Relaxed crystal structures

RbPd2Se3 (P-3m1), relaxed in r2SCAN+rVV10:
{"group": "P-3m1", "cell": {"a": 7.306, "c": 6.816}, "sites": [["Rb", "2d", "1/3", "2/3", 0.394], ["Pd", "1a", 0, 0, 0], ["Pd", "3e", 0.5, 0, 0], ["Se", "6i", 0.1695, 0.8305, 0.8102]]}

Li2PtSe3 (C2/m), relaxed in r2SCAN+rVV10:
{"group": "C2/m", "cell": {"a": 6.504, "b": 11.235, "c": 6.563, "beta": 108.89}, "sites": [["Pt", "4g", 0, 0.1666, 0], ["Li", "2b", 0, 0.5, 0], ["Li", "2c", 0, 0, 0.5], ["Li", "4h", 0, 0.6697, 0.5], ["Se", "4i", 0.2161, 0, 0.2286], ["Se", "8j", 0.2522, 0.3207, 0.2247]]}

Tl2HfSe3 (C2/m), relaxed in r2SCAN+rVV10:
{"group": "C2/m", "cell": {"a": 7.171, "b": 12.202, "c": 7.877, "beta": 106.59}, "sites": [["Hf", "4g", 0, 0.1684, 0], ["Tl", "2b", 0, 0.5, 0], ["Tl", "2c", 0, 0, 0.5], ["Tl", "4h", 0, 0.6474, 0.5], ["Se", "4i", 0.1845, 0, 0.1923], ["Se", "8j", 0.263, 0.3077, 0.2102]]}

SrGe2Se3 (P-3m1), relaxed in r2SCAN+rVV10:
{"group": "P-3m1", "cell": {"a": 4.121, "c": 10.153}, "sites": [["Sr", "1a", 0, 0, 0], ["Ge", "2d", "1/3", "2/3", 0.3459], ["Se", "1b", 0, 0, 0.5], ["Se", "2d", "1/3", "2/3", 0.8111]]}

SrGe2Se3 (Cm), relaxed in r2SCAN+rVV10:
{"group": "Cm", "cell": {"a": 7.483, "b": 4.117, "c": 10.03, "beta": 88.57}, "sites": [["Sr", "2a", 0, 0, 0], ["Ge", "2a", 0.3971, 0, 0.3461], ["Ge", "2a", 0.7289, 0, 0.6543], ["Se", "2a", 0.0121, 0, 0.4989], ["Se", "2a", 0.333, 0, 0.812], ["Se", "2a", 0.6689, 0, 0.1836]]}

HeAs2Se3 (Pmn21), relaxed in r2SCAN+rVV10:
{"group": "Pmn2_1", "cell": {"a": 11.941, "b": 5.801, "c": 4.434}, "sites": [["He", "2a", 0, 0.5488, 0.15], ["As", "4b", 0.1405, 0.879, 0.6963], ["Se", "4b", 0.285, 0.7551, 0.348], ["Se", "2a", 0, 0.0631, 0.3813]]}
